Relaxed surfaces of AgYSe2 (P212121)

Miller indices refer to the conventional cell with roughly a = 4.2 Å, b = 6.8 Å, c = 13.8 Å. A slab's termination, or an adsorbate's site, needn't be the most stable one. Unless it was free, the lattice is the bulk crystal's, which may come from another functional.

A (001) slab (4 Ag, 8 Se and 4 Y atoms), relaxed in r2SCAN:
16
Lattice="4.245 0 0 0 6.818 0 0 0 28.3703" pbc="T T F"
Se 1.18 6.492 7.489
Y 3.294 5.595 9.041
Ag 1.301 1.585 9.123
Se 1.162 3.906 10.247
Se 3.314 0.569 11.143
Y 1.188 2.035 12.432
Ag 2.191 5.349 12.423
Se 3.308 3.353 13.828
Se 1.186 0.056 14.543
Y 3.31 1.374 15.939
Ag 0.068 4.878 15.947
Se 1.191 2.84 17.227
Se 3.285 6.321 18.124
Ag 3.423 1.824 19.248
Y 1.171 4.632 19.329
Se 3.303 3.735 20.881

A (010) slab (8 Ag, 16 Se and 8 Y atoms), relaxed in r2SCAN:
32
Lattice="4.245 0 0 0 13.7862 0 0 0 28.8122" pbc="T T F"
Se 1.057 13.435 7.585
Se 3.192 3.096 7.942
Y 3.179 12.397 8.963
Y 1.06 1.952 9.292
Ag 3.186 9.183 9.685
Ag 3.082 4.726 9.819
Se 1.055 10.583 10.141
Se 3.257 0.462 10.932
Se 3.192 7.004 11.05
Se 1.043 3.7 11.694
Y 1.059 8.504 12.308
Ag 4.098 12.158 12.281
Ag 2.011 1.662 13.074
Y 3.158 4.968 13.124
Se 3.185 9.965 13.561
Se 1.041 6.489 14.343
Se 1.081 13.382 14.469
Se 3.182 3.072 15.251
Ag 0.112 8.555 15.738
Y 3.21 11.861 15.688
Y 1.063 1.611 16.504
Ag 2.27 5.265 16.531
Se 1.08 10.593 17.118
Se 3.176 0.11 17.763
Se 3.111 7.355 17.88
Se 1.067 3.69 18.672
Ag 3.285 11.619 18.994
Ag 3.181 2.29 19.127
Y 1.062 8.845 19.52
Y 3.188 5.504 19.849
Se 3.175 9.989 20.87
Se 1.065 6.542 21.228

A (011) slab (8 Ag, 16 Se and 8 Y atoms), relaxed in r2SCAN with the first 12 atoms held:
32
Lattice="4.245 0 0 0 15.38 0 0 0 26.5377" pbc="T T F"
Y 3.101 10.025 11.263
Se 3.248 4.827 11.527
Se 0.997 11.875 11.844
Ag 0.02 14.394 12.228
Se 1.143 1.465 12.571
Ag 2.103 6.975 12.776
Ag 4.225 3.603 13.761
Se 3.266 9.113 13.967
Ag 2.142 11.565 14.31
Se 3.119 14.083 14.694
Se 1.125 5.751 15.011
Y 0.978 0.553 15.275
Se 3.2 5.99 7.734
Ag 3.103 8.376 8.433
Se 3.167 10.964 8.474
Ag 1.052 0.358 8.7
Se 1.115 2.845 8.869
Y 1.043 12.61 9.226
Y 1.073 5.631 9.488
Se 3.186 14.563 9.589
Y 3.241 2.26 10.685
Se 1.007 8.265 10.657
Se 3.13 2.314 15.881
Y 1.119 8.319 15.853
Se 1.063 11.395 16.949
Y 3.196 4.948 17.049
Y 3.165 13.349 17.311
Se 3.238 7.734 17.668
Ag 3.175 10.22 17.837
Ag 0.981 2.202 18.104
Se 1.044 14.995 18.064
Se 1.077 4.589 18.804

A (012) slab (12 Ag, 24 Se and 12 Y atoms), relaxed in r2SCAN:
48
Lattice="4.245 0 0 0 19.3907 0 0 0 28.0099" pbc="T T F"
Se 3.09 11.879 7.038
Se 3.085 6.58 7.541
Se 3.089 2.723 7.785
Y 0.968 4.613 7.989
Y 3.086 9.438 8.174
Se 3.128 16.844 8.374
Ag 2.989 0.06 8.517
Ag 3.084 14.114 8.55
Ag 0.965 12.039 8.66
Se 0.963 9.48 9.815
Ag 3.113 6.303 10.152
Y 1.004 16.931 10.239
Se 0.953 0.468 10.512
Se 0.991 14.055 10.594
Y 3.056 2.38 10.685
Se 0.921 4.42 10.706
Se 3.134 16.962 12.324
Se 3.056 7.457 12.526
Y 3.133 14.134 12.536
Se 3.051 11.291 12.606
Y 0.931 9.441 12.671
Ag 2.157 4.849 13.107
Ag 1.91 19.259 13.126
Se 3.133 2.345 13.494
Se 1.011 14.224 14.516
Ag 0.034 11.719 14.903
Ag 4.032 16.7 14.884
Y 3.054 7.127 15.339
Se 0.928 5.278 15.404
Y 1.01 2.434 15.474
Se 0.934 9.111 15.484
Se 1.012 18.997 15.685
Se 3.044 12.149 17.304
Y 0.934 14.188 17.325
Se 3.113 2.513 17.416
Se 3.076 16.1 17.498
Y 3.126 19.028 17.771
Ag 0.99 10.265 17.858
Se 3.085 7.088 18.195
Ag 3.088 4.529 19.35
Ag 0.962 2.454 19.459
Ag 0.866 16.508 19.493
Se 1.006 19.115 19.636
Y 0.963 7.13 19.836
Y 3.091 11.955 20.021
Se 0.967 13.846 20.224
Se 0.963 9.989 20.469
Se 0.968 4.69 20.972

A (101) slab (12 Ag, 24 Se and 12 Y atoms), relaxed in r2SCAN:
48
Lattice="6.818 0 0 0 14.4249 0 0 0 27.5589" pbc="T T F"
Se 3.1 12.044 7.589
Se 4.055 8.065 8.466
Se 6.218 1.354 8.577
Y 1.344 13.793 8.706
Ag 4.728 13.528 9.087
Se 3.464 4.129 9.358
Y 2.25 10.045 9.353
Ag 2.197 6.468 9.563
Se 0.028 11.848 10.04
Ag 1.364 2.439 10.097
Ag 5.326 9.65 10.111
Y 5.195 6.249 10.364
Se 0.574 8.053 10.78
Se 2.816 0.18 10.851
Y 4.851 2.161 10.934
Se 6.652 4.211 11.755
Se 3.37 10.635 11.816
Ag 2.501 4.699 11.861
Y 1.416 12.64 12.503
Se 6.229 0.214 12.691
Se 3.939 6.812 12.723
Y 1.874 8.682 13.33
Ag 4.835 12.385 13.323
Se 3.469 2.785 13.524
Se 0.06 10.733 14.035
Ag 1.426 1.133 14.236
Y 5.283 4.835 14.229
Se 0.53 6.706 14.836
Se 2.82 13.304 14.868
Y 4.825 0.877 15.056
Se 6.779 2.882 15.743
Ag 5.91 8.818 15.698
Se 3.243 9.307 15.803
Y 1.442 11.356 16.625
Se 6.225 13.338 16.708
Se 3.983 5.465 16.778
Y 1.786 7.268 17.195
Ag 1.917 3.867 17.448
Se 3.437 1.67 17.519
Ag 4.772 11.079 17.462
Ag 5.606 7.049 17.995
Y 5.659 3.473 18.205
Se 0.055 9.388 18.201
Ag 1.319 14.414 18.472
Y 4.753 14.15 18.853
Se 2.809 12.164 18.981
Se 0.646 5.453 19.093
Se 6.509 1.473 19.97
